Relaxed point defects in ZnSe2Li2 (Pmm2)

Each is one defect in a periodic cell, named by the atoms that it adds and removes. Nearby atoms may have rearranged, and its site needn't be the most stable one. Unless it was free, the lattice is the bulk crystal's, which may come from another functional.

Li in place of one Se atom (Li81Se79Zn40, charge -1), relaxed in r2SCAN+rVV10:
200
Lattice="8.2057 -8.2175 0 -8.2057 -8.2175 0 0 0 -28.8563" pbc="T T T"
Se -0.007 -14.358 -28.832
Se -4.094 -6.139 -28.833
Zn -4.037 -12.351 -27.489
Zn 0.01 -12.314 -27.472
Zn 4.093 -12.314 -27.472
Li -6.153 -9.924 -27.496
Zn -0.066 -4.133 -27.489
Zn 0.055 -8.221 -27.423
Zn 4.047 -8.221 -27.423
Zn 0.235 -16.171 -26.849
Zn -4.339 -7.95 -26.85
Se 2.052 -12.439 -26.033
Se -2.04 -12.324 -26.037
Se -1.865 -8.209 -25.997
Se 2.051 -8.186 -26.004
Se 5.967 -8.209 -25.997
Se -2.062 -4.106 -26.036
Se 2.052 -3.884 -26.049
Li -6.155 -6.671 -25.36
Li 2.051 -10.308 -24.759
Li -6.156 -9.837 -24.779
Li 2.051 -6.061 -24.754
Li -1.951 -10.277 -24.735
Li 6.053 -10.276 -24.734
Li -1.983 -6.147 -24.715
Li 6.086 -6.147 -24.715
Li 0.067 -12.394 -24.381
Li -4.107 -12.25 -24.4
Li -4.169 -4.176 -24.38
Li 0.004 -4.032 -24.399
Li -3.783 -8.214 -24.344
Li 0.037 -8.199 -24.331
Li 4.065 -8.199 -24.331
Li 7.884 -8.213 -24.343
Se -0.015 -14.413 -23.038
Se 0.02 -10.305 -23.028
Se 4.082 -10.305 -23.028
Se -4.103 -10.236 -23.033
Se -4.087 -6.196 -23.038
Se 0.023 -6.102 -23.028
Se 4.081 -6.102 -23.027
Se -0.001 -2.018 -23.032
Zn -6.154 -6.185 -21.691
Zn -2.039 -14.368 -21.642
Zn -6.154 -10.263 -21.631
Zn -2.043 -10.267 -21.638
Zn 2.051 -10.298 -21.616
Zn 6.145 -10.267 -21.637
Zn -2.063 -6.149 -21.642
Zn 2.052 -6.134 -21.623
Se 2.052 -12.358 -20.267
Se -2.054 -12.318 -20.26
Se -6.153 -8.212 -20.26
Se -2.033 -8.212 -20.269
Se 2.053 -8.215 -20.277
Se 6.136 -8.212 -20.269
Se -2.05 -4.1 -20.259
Se 2.051 -4.09 -20.245
Zn -4.097 -12.317 -18.906
Zn 0.001 -12.336 -18.922
Zn -4.088 -8.215 -18.922
Zn 0.013 -8.217 -18.913
Zn 4.092 -8.217 -18.912
Zn 8.193 -8.216 -18.923
Zn -4.105 -4.118 -18.92
Zn -0.007 -4.1 -18.906
Se -0.004 -14.382 -17.54
Se -4.098 -10.265 -17.536
Se 0.006 -10.28 -17.545
Se 4.097 -10.279 -17.545
Se -4.098 -6.164 -17.54
Se 0.002 -6.159 -17.539
Se 4.101 -6.159 -17.54
Se -0.004 -2.049 -17.536
Zn -6.154 -10.265 -16.19
Zn -2.042 -10.27 -16.189
Zn 2.051 -10.277 -16.188
Zn 6.145 -10.271 -16.189
Zn -6.154 -6.171 -16.194
Zn -2.048 -6.167 -16.188
Zn 2.051 -6.16 -16.188
Zn 6.151 -6.166 -16.188
Se -2.049 -12.327 -14.826
Se 2.051 -12.333 -14.828
Se -6.154 -8.217 -14.818
Se -2.046 -8.218 -14.82
Se 2.051 -8.218 -14.826
Se 6.15 -8.218 -14.82
Se -2.052 -4.11 -14.827
Se 2.051 -4.106 -14.827
Zn -4.103 -12.324 -13.477
Zn 0.001 -12.33 -13.477
Zn -4.099 -8.219 -13.477
Zn 0.006 -8.219 -13.475
Zn 4.099 -8.219 -13.476
Zn -4.104 -4.112 -13.476
Zn 0 -4.107 -13.477
Zn -0.002 -0.002 -13.475
Se 0 -14.381 -12.046
Se -4.103 -10.271 -12.045
Se 0.001 -10.275 -12.047
Se 4.102 -10.273 -12.047
Se -4.103 -6.165 -12.046
Se 0.001 -6.162 -12.048
Se 4.102 -6.163 -12.048
Se 0 -2.056 -12.045
Li -2.051 -10.273 -10.618
Li 2.051 -10.274 -10.617
Li -6.154 -6.164 -10.614
Li -2.051 -6.163 -10.618
Li 2.052 -6.163 -10.618
Li 6.154 -6.163 -10.618
Li -2.052 -2.056 -10.618
Li 2.051 -2.054 -10.615
Li 0.001 -12.327 -10.489
Li -4.104 -8.218 -10.49
Li -0.001 -8.218 -10.495
Li 4.103 -8.218 -10.494
Li -4.104 -4.11 -10.49
Li 0 -4.109 -10.49
Li 4.103 -4.109 -10.491
Li 0.002 -0.001 -10.491
Se -2.053 -8.219 -9.052
Se 2.051 -8.219 -9.052
Se 6.156 -8.219 -9.052
Se -2.051 -12.327 -9.047
Se 2.052 -12.327 -9.045
Se -6.154 -8.217 -9.047
Se -2.053 -4.109 -9.048
Se 2.052 -4.109 -9.047
Li -2.045 -14.384 -7.543
Li 0 -12.329 -7.514
Li -2.053 -10.271 -7.542
Li 2.052 -10.271 -7.541
Li -4.103 -8.217 -7.515
Li -0.003 -8.221 -7.524
Li 4.106 -8.221 -7.525
Li -6.154 -6.165 -7.534
Li -2.057 -6.166 -7.543
Li 2.052 -6.167 -7.547
Li -4.102 -4.111 -7.514
Li -0.001 -4.109 -7.52
Li 4.104 -4.109 -7.519
Li -2.05 -2.053 -7.542
Li 2.052 -2.053 -7.54
Li 0 0.001 -7.515
Se 0.002 -14.387 -6.026
Se -4.101 -10.267 -6.031
Se -0.004 -10.271 -6.032
Se 4.107 -10.27 -6.032
Se -4.104 -6.169 -6.027
Se -0.008 -6.172 -6.042
Se 4.112 -6.173 -6.041
Se -0.001 -2.05 -6.031
Li -4.092 -12.334 -4.539
Li -0.002 -12.327 -4.52
Li -6.154 -10.265 -4.506
Li -2.055 -10.269 -4.484
Li 2.052 -10.274 -4.507
Li -8.199 -8.218 -4.484
Li -4.11 -8.218 -4.485
Li -0.014 -8.22 -4.513
Li 4.117 -8.22 -4.513
Li -6.154 -6.171 -4.479
Li -2.057 -6.171 -4.485
Li 2.052 -6.183 -4.532
Li 6.16 -6.171 -4.485
Li -4.1 -4.11 -4.52
Li -0.011 -4.116 -4.539
Li -2.047 -2.051 -4.484
Se 2.052 -4.141 -3.074
Se -2.052 -12.332 -3.02
Se 2.052 -12.324 -3.026
Se -6.154 -8.217 -2.98
Se -2.063 -8.219 -2.989
Se 2.052 -8.222 -3.026
Se 6.167 -8.219 -2.989
Se -2.051 -4.114 -3.021
Li -0.003 -8.223 -1.553
Li 4.106 -8.222 -1.553
Li 0.019 -4.121 -1.578
Li 4.084 -4.122 -1.578
Li 0.004 -12.344 -1.549
Li 2.051 -6.164 -1.464
Li -4.106 -4.125 -1.549
Li 2.052 -2.117 -1.534
Li 0.006 -16.424 -1.426
Li -2.045 -14.377 -1.387
Li 2.052 -14.352 -1.378
Li -2.063 -10.283 -1.414
Li 2.052 -10.281 -1.446
Li -4.109 -8.206 -1.426
Li -2.057 -6.159 -1.388
Li -2.039 -2.065 -1.414
Se -4.123 -10.327 -0.037
Se 0.013 -10.265 -0.018
Se 4.09 -10.265 -0.018
Se 0.032 -6.175 -0.018
Se 4.071 -6.175 -0.018
Se 0.021 -2.109 -0.036

Li in place of one Se atom (Li81Se79Zn40, charge -3), relaxed in r2SCAN+rVV10:
200
Lattice="8.2057 -8.2175 0 -8.2057 -8.2175 0 0 0 -28.8563" pbc="T T T"
Zn 0 -12.361 -27.437
Zn -4.101 -8.239 -27.416
Zn 0 -8.245 -27.43
Zn 4.102 -8.239 -27.417
Zn -4.108 -4.137 -27.437
Zn 0.001 -4.138 -27.442
Zn 4.109 -4.136 -27.437
Zn 0.001 -0.023 -27.414
Se -2.043 -12.379 -26.066
Se 2.044 -12.38 -26.066
Se -2.043 -8.253 -26.053
Se 2.043 -8.252 -26.054
Se -2.049 -4.147 -26.073
Se 2.051 -4.146 -26.072
Se -6.149 -8.246 -26.042
Se 6.152 -8.244 -26.045
Li -2.022 -10.325 -24.663
Li 2.025 -10.324 -24.666
Li -2.047 -6.195 -24.661
Li 2.049 -6.195 -24.66
Li -2.06 -2.098 -24.674
Li 2.067 -2.099 -24.668
Li -6.163 -6.204 -24.617
Li 6.168 -6.203 -24.617
Li -4.11 -4.171 -24.4
Li 0.001 -4.151 -24.38
Li 4.114 -4.169 -24.399
Li 0.001 -12.377 -24.32
Li -4.079 -8.27 -24.31
Li 0 -8.257 -24.317
Li 4.085 -8.264 -24.317
Li 0.002 -0.036 -24.319
Se -4.036 -10.365 -23.098
Se 4.048 -10.36 -23.113
Se -4.071 -6.191 -23.076
Se 0.001 -6.186 -23.058
Se 4.076 -6.189 -23.074
Se 0.004 -2.117 -23.083
Se 0.001 -14.423 -23.028
Se 0 -10.316 -23.047
Zn -2.111 -2.15 -21.671
Zn 2.12 -2.15 -21.662
Zn -2.049 -6.22 -21.58
Zn 2.053 -6.216 -21.58
Zn -2.019 -10.433 -21.496
Zn 2.036 -10.428 -21.521
Zn -6.112 -6.156 -21.528
Zn 6.117 -6.16 -21.527
Se -6.045 -8.323 -20.396
Se 6.044 -8.329 -20.396
Se -2.024 -8.277 -20.276
Se 2.021 -8.277 -20.284
Se -2.037 -4.144 -20.285
Se 2.049 -4.146 -20.281
Se -1.936 -12.423 -20.123
Se 1.959 -12.408 -20.144
Zn -0.002 -16.061 -19.194
Zn -4.053 -12.357 -18.94
Zn 4.067 -12.348 -18.947
Zn -4.091 -8.207 -18.9
Zn 4.083 -8.215 -18.906
Zn 0.003 -4.062 -18.895
Zn 0 -8.257 -18.829
Zn -0.035 -13.949 -18.11
Se 0.004 -10.298 -17.57
Se -4.033 -6.154 -17.551
Se 4.025 -6.164 -17.55
Se 0 -6.122 -17.564
Se 0.003 -1.948 -17.637
Se -4.088 -10.273 -17.545
Se 4.09 -10.273 -17.542
Li 0.043 -15.798 -16.577
Zn -1.867 -13.947 -16.581
Zn 1.849 -13.842 -16.645
Zn -6.169 -10.215 -16.226
Zn -1.981 -10.176 -16.207
Zn 1.981 -10.168 -16.198
Zn 6.177 -10.206 -16.232
Zn -2.032 -6.107 -16.225
Zn 2.028 -6.108 -16.222
Se -6.182 -8.119 -14.903
Se 6.189 -8.116 -14.897
Se -2.097 -12.178 -14.764
Se 2.096 -12.171 -14.753
Se -2.065 -8.128 -14.795
Se 2.068 -8.123 -14.789
Se -2.036 -4.045 -14.83
Se 2.04 -4.049 -14.825
Zn 0.009 -16.424 -13.526
Zn -0.005 -12.256 -13.544
Zn -4.125 -12.223 -13.483
Zn 4.135 -12.23 -13.484
Zn -0.001 -8.176 -13.499
Zn 4.167 -8.154 -13.534
Zn -4.158 -8.145 -13.541
Zn 0 -4.052 -13.509
Se 0.001 -14.333 -12.049
Se -4.138 -10.175 -12
Se -0.002 -10.201 -12.002
Se 4.139 -10.182 -11.996
Se -4.106 -6.099 -12.036
Se -0.002 -6.104 -12.024
Se 4.107 -6.099 -12.035
Se -0.002 -2.012 -12.011
Li -2.044 -14.323 -10.657
Li 2.044 -14.323 -10.658
Li -6.168 -10.214 -10.615
Li -2.065 -10.207 -10.647
Li 2.063 -10.208 -10.648
Li 6.166 -10.215 -10.611
Li -2.058 -6.114 -10.647
Li 2.057 -6.114 -10.649
Li -0.001 -16.369 -10.536
Li -4.103 -12.265 -10.531
Li -0.001 -12.278 -10.545
Li 4.103 -12.267 -10.529
Li -0.001 -8.16 -10.515
Li -4.113 -8.141 -10.519
Li 4.112 -8.142 -10.519
Li -0.001 -4.065 -10.518
Se -2.051 -12.28 -9.032
Se 2.05 -12.281 -9.032
Se -6.162 -8.166 -9.018
Se -2.055 -8.168 -9.021
Se 2.053 -8.168 -9.021
Se 6.16 -8.166 -9.016
Se -2.053 -4.07 -9.021
Se 2.051 -4.069 -9.022
Li -2.05 -14.336 -7.563
Li 2.048 -14.337 -7.564
Li -0.001 -12.292 -7.551
Li -6.156 -10.233 -7.563
Li -2.053 -10.233 -7.569
Li 2.05 -10.233 -7.57
Li 6.154 -10.233 -7.562
Li -2.054 -6.125 -7.558
Li 2.051 -6.125 -7.559
Li -0.001 -16.399 -7.538
Li -4.101 -12.295 -7.547
Li 4.099 -12.295 -7.546
Li -4.107 -8.184 -7.543
Li -0.001 -8.183 -7.543
Li 4.105 -8.184 -7.543
Li -0.001 -4.079 -7.541
Se -0.001 -14.352 -6.019
Se -4.103 -10.248 -6.024
Se -0.001 -10.248 -6.025
Se 4.101 -10.248 -6.023
Se -4.106 -6.137 -6.02
Se -0.001 -6.139 -6.018
Se 4.103 -6.137 -6.02
Se -0.001 -2.031 -6.021
Li -0.001 -16.417 -4.539
Li -2.052 -14.369 -4.516
Li 2.05 -14.369 -4.516
Li -4.103 -12.308 -4.538
Li -0.001 -12.306 -4.538
Li 4.101 -12.308 -4.538
Li -6.155 -10.262 -4.518
Li -2.052 -10.262 -4.52
Li 2.05 -10.262 -4.52
Li 6.153 -10.262 -4.518
Li -4.104 -8.2 -4.54
Li -0.001 -8.201 -4.539
Li 4.102 -8.2 -4.54
Li -2.054 -6.152 -4.516
Li 2.051 -6.152 -4.516
Li -0.001 -4.091 -4.536
Se -2.053 -12.322 -3.02
Se 2.051 -12.322 -3.02
Se -6.154 -8.216 -3.023
Se -2.053 -8.215 -3.023
Se 2.051 -8.216 -3.023
Se 6.153 -8.216 -3.023
Se -2.053 -4.104 -3.02
Se 2.052 -4.104 -3.02
Li -0.001 -12.34 -1.561
Li -4.103 -8.231 -1.562
Li -0.001 -8.233 -1.564
Li 4.102 -8.231 -1.562
Li -4.104 -4.12 -1.56
Li -0.001 -4.119 -1.562
Li 4.102 -4.12 -1.56
Li -0.001 -0.015 -1.563
Li -2.052 -10.278 -1.437
Li 2.051 -10.278 -1.437
Li -6.154 -6.173 -1.439
Li -2.052 -6.171 -1.44
Li 2.051 -6.171 -1.44
Li 6.153 -6.173 -1.439
Li -2.053 -2.059 -1.434
Li 2.052 -2.059 -1.434
Se 0 -14.409 -0.034
Se -4.102 -10.287 -0.025
Se -0.001 -10.293 -0.031
Se 4.101 -10.288 -0.025
Se -4.103 -6.186 -0.032
Se 0 -6.186 -0.036
Se 4.102 -6.186 -0.032
Se 0 -2.069 -0.026

Li in place of one Se atom (Li81Se79Zn40, charge +2, atomic moments summing to 0.3 μB), relaxed in r2SCAN+rVV10:
200
Lattice="8.2057 -8.2175 0 -8.2057 -8.2175 0 0 0 -28.8563" pbc="T T T"
Se -0.012 -10.257 -28.853
Se 4.12 -10.254 -28.851
Se -4.119 -6.163 -28.85
Se 0.001 -6.161 -28.852
Se 4.107 -6.162 -28.85
Se -4.118 -10.221 -28.829
Se 0.02 -1.997 -28.825
Zn 7.63 -8.134 -27.66
Zn -3.627 -8.137 -27.585
Zn -4.022 -12.386 -27.43
Zn 0 -12.291 -27.436
Zn 4.101 -12.292 -27.439
Li -6.147 -9.961 -27.378
Zn 0.088 -8.221 -27.438
Zn 4 -8.22 -27.436
Zn -0.083 -4.178 -27.423
Se 2.05 -3.926 -26.058
Se 2.052 -12.429 -26.044
Se -2.034 -12.321 -26.021
Se 2.047 -8.177 -25.977
Se -2.071 -4.105 -26.02
Se -1.928 -8.223 -25.947
Se 6.033 -8.223 -25.943
Li 2.05 -10.318 -24.699
Li -6.148 -6.319 -24.703
Li 2.05 -6.061 -24.667
Li -1.986 -10.31 -24.609
Li 6.089 -10.315 -24.608
Li -2.015 -6.132 -24.625
Li 6.118 -6.127 -24.625
Li -6.149 -10.219 -24.41
Li 0.053 -12.357 -24.345
Li 4.049 -12.36 -24.341
Li -4.067 -12.286 -24.349
Li -3.872 -8.255 -24.284
Li 7.956 -8.252 -24.256
Li -0.036 -4.071 -24.35
Li 0.1 -8.209 -24.244
Li 3.993 -8.209 -24.246
Se 0.018 -14.41 -23.059
Se -4.116 -6.2 -23.058
Se -4.09 -10.275 -22.995
Se 0.018 -10.305 -23.019
Se 4.086 -10.305 -23.02
Se 0.015 -6.117 -23.027
Se 4.09 -6.117 -23.028
Se -0.007 -2.062 -22.996
Zn 2.052 -10.297 -21.552
Zn -6.151 -6.187 -21.576
Zn -2.048 -6.169 -21.579
Zn 2.052 -6.152 -21.557
Zn 6.153 -6.167 -21.58
Zn -2.013 -10.279 -21.539
Zn 6.117 -10.279 -21.54
Zn 2.057 -2.065 -21.507
Se -2.04 -8.214 -20.25
Se 2.052 -8.222 -20.258
Se 6.146 -8.214 -20.252
Se 2.053 -12.356 -20.246
Se -2.04 -12.343 -20.246
Se -6.153 -8.218 -20.228
Se -2.061 -4.125 -20.247
Se 2.052 -4.119 -20.217
Zn -4.088 -12.335 -18.854
Zn 0.006 -12.346 -18.856
Zn -4.089 -8.224 -18.859
Zn 0.012 -8.223 -18.861
Zn 4.093 -8.222 -18.863
Zn 8.194 -8.225 -18.859
Zn -4.107 -4.129 -18.857
Zn -0.013 -4.119 -18.853
Se -0.001 -14.394 -17.527
Se -4.094 -10.277 -17.535
Se 0.004 -10.282 -17.541
Se 4.102 -10.281 -17.542
Se -4.098 -6.176 -17.526
Se -0.001 -6.172 -17.53
Se 4.106 -6.173 -17.53
Se -0.007 -2.061 -17.535
Zn -2.042 -10.279 -16.168
Zn 2.053 -10.28 -16.171
Zn -6.153 -6.177 -16.162
Zn -2.049 -6.174 -16.156
Zn 2.053 -6.169 -16.163
Zn 6.154 -6.174 -16.156
Zn -2.058 -2.062 -16.167
Zn 2.053 -2.064 -16.175
Se -2.048 -12.33 -14.826
Se 2.052 -12.332 -14.83
Se -6.152 -8.23 -14.828
Se -2.049 -8.228 -14.824
Se 2.054 -8.226 -14.829
Se 6.154 -8.228 -14.823
Se -2.051 -4.113 -14.825
Se 2.052 -4.112 -14.828
Zn 0.004 -12.328 -13.473
Zn -4.101 -8.224 -13.474
Zn 0.005 -8.222 -13.473
Zn 4.102 -8.222 -13.472
Zn -4.104 -4.111 -13.473
Zn 0.001 -4.11 -13.474
Zn 4.105 -4.11 -13.474
Zn 0.002 -0.006 -13.474
Se 0.001 -14.383 -12.057
Se -4.102 -10.273 -12.053
Se 0.002 -10.274 -12.053
Se 4.101 -10.273 -12.053
Se -4.103 -6.166 -12.056
Se 0.002 -6.164 -12.056
Se 4.102 -6.164 -12.055
Se 0 -2.057 -12.053
Li -2.052 -14.378 -10.637
Li 2.052 -14.378 -10.637
Li -6.154 -10.27 -10.636
Li -2.05 -10.27 -10.635
Li 2.052 -10.269 -10.631
Li 6.153 -10.27 -10.635
Li -2.051 -6.161 -10.637
Li 2.052 -6.161 -10.634
Li 0.001 -12.326 -10.505
Li -4.102 -8.216 -10.506
Li 0.002 -8.215 -10.505
Li 4.101 -8.216 -10.504
Li 8.205 -8.216 -10.508
Li -4.103 -4.109 -10.507
Li 0 -4.109 -10.506
Li 4.103 -4.108 -10.507
Se -2.051 -12.322 -9.05
Se -6.154 -8.211 -9.05
Se -2.052 -4.104 -9.05
Se 2.052 -12.321 -9.048
Se -2.05 -8.212 -9.049
Se 2.051 -8.212 -9.045
Se 6.152 -8.212 -9.049
Se 2.052 -4.106 -9.049
Li -0.001 -16.425 -7.558
Li -2.054 -14.373 -7.577
Li 2.052 -14.372 -7.579
Li -4.102 -12.321 -7.555
Li -0.001 -12.316 -7.553
Li 4.103 -12.316 -7.553
Li -6.154 -10.266 -7.584
Li -2.048 -10.266 -7.578
Li 2.051 -10.266 -7.571
Li 6.151 -10.266 -7.579
Li -4.102 -8.207 -7.557
Li -2.049 -6.155 -7.577
Li 2.051 -6.156 -7.573
Li -0.001 -4.103 -7.555
Li 0 -8.21 -7.548
Li 4.102 -8.21 -7.548
Se -0.003 -14.366 -6.028
Se -4.1 -10.265 -6.033
Se 0.001 -10.264 -6.02
Se 4.102 -10.264 -6.02
Se 0.001 -6.152 -6.021
Se 4.102 -6.152 -6.021
Se -4.1 -6.149 -6.028
Se -0.002 -2.047 -6.033
Li -0.007 -16.424 -4.592
Li 2.052 -14.356 -4.56
Li -4.102 -12.313 -4.569
Li 0 -12.316 -4.56
Li 4.102 -12.316 -4.56
Li -6.154 -10.264 -4.573
Li -4.093 -8.206 -4.59
Li 0.004 -8.207 -4.564
Li 4.099 -8.207 -4.564
Li -0.001 -4.095 -4.569
Li -2.053 -14.365 -4.544
Li -2.052 -10.259 -4.548
Li 2.051 -10.263 -4.531
Li 6.155 -10.26 -4.549
Li 2.051 -6.156 -4.538
Li -2.05 -6.148 -4.543
Se -2.06 -12.308 -2.995
Se 2.051 -12.323 -2.986
Se -6.15 -8.2 -3.044
Se -2.054 -8.203 -3.004
Se 2.052 -8.206 -2.997
Se 6.159 -8.204 -3.004
Se -2.044 -4.091 -2.994
Se 2.051 -4.091 -2.994
Li 0.023 -16.384 -1.663
Li -0.01 -12.289 -1.6
Li 4.111 -12.291 -1.598
Li -6.15 -10.234 -1.572
Li -4.117 -8.168 -1.649
Li 0 -8.214 -1.603
Li 4.104 -8.214 -1.603
Li 0.001 -4.142 -1.604
Li 4.101 -4.141 -1.603
Li -2.048 -14.365 -1.473
Li -2.048 -10.25 -1.489
Li 6.153 -10.252 -1.492
Li -6.151 -6.169 -1.491
Li 2.053 -6.161 -1.458
Li -2.053 -6.15 -1.467
Li 2.053 -10.259 -1.448
Se 0.019 -14.382 0.002

Li in place of one Se atom (Li81Se79Zn40, charge -2, atomic moments summing to 0.5 μB), loosely relaxed in r2SCAN+rVV10:
200
Lattice="8.2057 -8.2175 0 -8.2057 -8.2175 0 0 0 -28.8563" pbc="T T T"
Zn -0.002 -12.356 -27.435
Zn -4.102 -8.241 -27.424
Zn -0.003 -8.245 -27.428
Zn 4.098 -8.241 -27.425
Zn -4.11 -4.135 -27.438
Zn -0.002 -4.135 -27.44
Zn 4.105 -4.135 -27.437
Zn -0.001 -0.025 -27.421
Se -2.054 -12.356 -26.052
Se 2.046 -12.367 -26.056
Se -2.054 -4.138 -26.061
Se 2.049 -4.132 -26.06
Se -2.05 -8.252 -26.041
Se 2.044 -8.251 -26.044
Se -6.151 -8.243 -26.039
Se 6.147 -8.238 -26.041
Li 2.029 -10.316 -24.658
Li -2.055 -6.189 -24.666
Li 2.048 -6.187 -24.673
Li -2.071 -2.087 -24.674
Li 2.063 -2.086 -24.659
Li -2.042 -10.309 -24.64
Li -6.166 -6.195 -24.634
Li 6.155 -6.189 -24.641
Li -4.111 -4.155 -24.383
Li -0.002 -4.134 -24.375
Li 4.097 -4.133 -24.371
Li -0.004 -12.366 -24.344
Li -4.089 -8.257 -24.317
Li -0.001 -8.255 -24.322
Li 4.083 -8.256 -24.317
Li -0.007 -0.017 -24.344
Se 4.052 -10.342 -23.065
Se -0.005 -6.179 -23.052
Se 4.076 -6.174 -23.059
Se -0.002 -2.083 -23.07
Se -0.006 -14.407 -23.03
Se -4.068 -10.325 -23.031
Se -0.011 -10.319 -23.037
Se -4.094 -6.185 -23.046
Zn -2.087 -2.113 -21.661
Zn -2.09 -14.316 -21.558
Zn -6.134 -10.273 -21.62
Zn -2.051 -6.204 -21.581
Zn 2.045 -6.196 -21.584
Zn 2.073 -14.327 -21.537
Zn -2.015 -10.422 -21.487
Zn 2.011 -10.422 -21.52
Se 6.038 -8.272 -20.392
Se -2.043 -8.26 -20.269
Se 1.998 -8.264 -20.29
Se -6.15 -8.238 -20.302
Se -2.041 -4.117 -20.287
Se 2.042 -4.106 -20.29
Se -1.931 -12.41 -20.11
Se 1.941 -12.395 -20.125
Zn -0.13 -16.21 -19.049
Zn -4.065 -12.327 -18.968
Zn 4.067 -12.331 -18.966
Zn -4.107 -8.202 -18.899
Zn 4.05 -8.231 -18.929
Zn 0.002 -4.074 -18.92
Zn -0.014 -8.273 -18.822
Zn 0.027 -13.923 -17.952
Se -4.091 -10.266 -17.553
Se 0.01 -10.318 -17.572
Se 4.091 -10.267 -17.552
Se 3.948 -6.159 -17.603
Se -3.955 -6.137 -17.565
Se 0.007 -6.122 -17.567
Se 0.001 -1.952 -17.589
Zn -2.009 -14.225 -16.638
Zn 1.996 -13.95 -16.621
Li 0.096 -15.88 -16.44
Zn -6.122 -10.206 -16.199
Zn -1.976 -10.227 -16.237
Zn 1.985 -10.188 -16.218
Zn 6.138 -10.22 -16.219
Zn -1.992 -6.113 -16.191
Zn 2.007 -6.098 -16.188
Se -2.064 -12.296 -14.877
Se -6.152 -8.111 -14.878
Se 6.188 -8.12 -14.891
Se 2.113 -12.202 -14.786
Se -2.046 -8.169 -14.821
Se 2.068 -8.142 -14.807
Se -2.03 -4.046 -14.823
Se 2.056 -4.041 -14.822
Zn -0.002 -12.282 -13.578
Zn 0.026 -16.402 -13.495
Zn -4.063 -12.251 -13.533
Zn 4.129 -12.236 -13.488
Zn -4.109 -8.151 -13.521
Zn 0.004 -8.177 -13.5
Zn 4.143 -8.143 -13.516
Zn 0.015 -4.046 -13.498
Se 0.005 -14.331 -12.051
Se -4.109 -10.204 -12.04
Se -0.002 -10.23 -12.044
Se 4.14 -10.182 -12.018
Se -4.098 -6.104 -12.043
Se 0.003 -6.106 -12.035
Se 4.117 -6.098 -12.047
Se 0.003 -2.001 -12.025
Li 2.053 -14.325 -10.653
Li -2.052 -10.217 -10.65
Li 2.06 -10.214 -10.661
Li 2.06 -6.112 -10.65
Li -2.041 -14.326 -10.649
Li -6.15 -10.217 -10.636
Li 6.168 -10.21 -10.616
Li -2.05 -6.113 -10.642
Li 0.004 -16.369 -10.523
Li -4.098 -12.267 -10.535
Li 0.004 -12.276 -10.543
Li 4.109 -12.264 -10.528
Li -4.101 -8.156 -10.527
Li 0.001 -8.172 -10.528
Li 4.115 -8.146 -10.517
Li 0.003 -4.061 -10.518
Se -2.047 -12.282 -9.045
Se 2.054 -12.281 -9.047
Se -6.152 -8.171 -9.038
Se -2.049 -8.173 -9.04
Se 2.054 -8.172 -9.042
Se 6.162 -8.167 -9.029
Se -2.048 -4.065 -9.036
Se 2.056 -4.066 -9.041
Li -2.048 -14.337 -7.564
Li 2.053 -14.339 -7.57
Li 0.003 -12.292 -7.552
Li -6.152 -10.233 -7.568
Li -2.05 -10.234 -7.571
Li 2.053 -10.233 -7.574
Li 6.156 -10.232 -7.562
Li -2.05 -6.125 -7.565
Li 2.053 -6.125 -7.569
Li 0.005 -16.4 -7.541
Li -4.099 -12.295 -7.549
Li 4.102 -12.294 -7.548
Li -4.102 -8.185 -7.546
Li 0.002 -8.184 -7.548
Li 4.104 -8.184 -7.545
Li 0.004 -4.077 -7.544
Se 0.003 -14.352 -6.03
Se -4.102 -10.248 -6.033
Se 0.002 -10.247 -6.034
Se 4.103 -10.248 -6.032
Se -4.102 -6.138 -6.032
Se 0.001 -6.138 -6.031
Se 4.103 -6.137 -6.031
Se 0.002 -2.03 -6.03
Li 0 -16.416 -4.542
Li -2.051 -14.37 -4.519
Li 2.052 -14.37 -4.518
Li -4.103 -12.308 -4.541
Li 0.001 -12.307 -4.541
Li 4.103 -12.309 -4.541
Li -6.153 -10.262 -4.519
Li -2.051 -10.262 -4.521
Li 2.052 -10.262 -4.52
Li 6.154 -10.262 -4.519
Li -4.103 -8.2 -4.543
Li 0 -8.2 -4.543
Li 4.102 -8.2 -4.542
Li -2.051 -6.153 -4.519
Li 2.052 -6.153 -4.519
Li 0 -4.091 -4.541
Se -2.052 -12.323 -3.023
Se 2.052 -12.323 -3.022
Se -6.154 -8.215 -3.025
Se -2.051 -8.215 -3.026
Se 2.051 -8.215 -3.025
Se 6.153 -8.215 -3.025
Se -2.052 -4.105 -3.023
Se 2.051 -4.105 -3.023
Li -0.001 -12.34 -1.563
Li -4.103 -8.23 -1.565
Li -0.001 -8.232 -1.565
Li 4.102 -8.23 -1.565
Li -4.103 -4.121 -1.563
Li -0.001 -4.121 -1.564
Li 4.102 -4.121 -1.563
Li -0.001 -0.013 -1.565
Li -2.052 -10.279 -1.44
Li 2.05 -10.279 -1.439
Li -6.155 -6.173 -1.437
Li -2.052 -6.172 -1.441
Li 2.05 -6.171 -1.44
Li 6.152 -6.173 -1.439
Li -2.053 -2.06 -1.438
Li 2.051 -2.06 -1.438
Se -0.003 -14.404 -0.027
Se -4.103 -10.288 -0.026
Se -0.002 -10.292 -0.027
Se 4.101 -10.289 -0.026
Se -4.102 -6.185 -0.028
Se -0.001 -6.185 -0.029
Se 4.1 -6.184 -0.028
Se -0.002 -2.07 -0.026
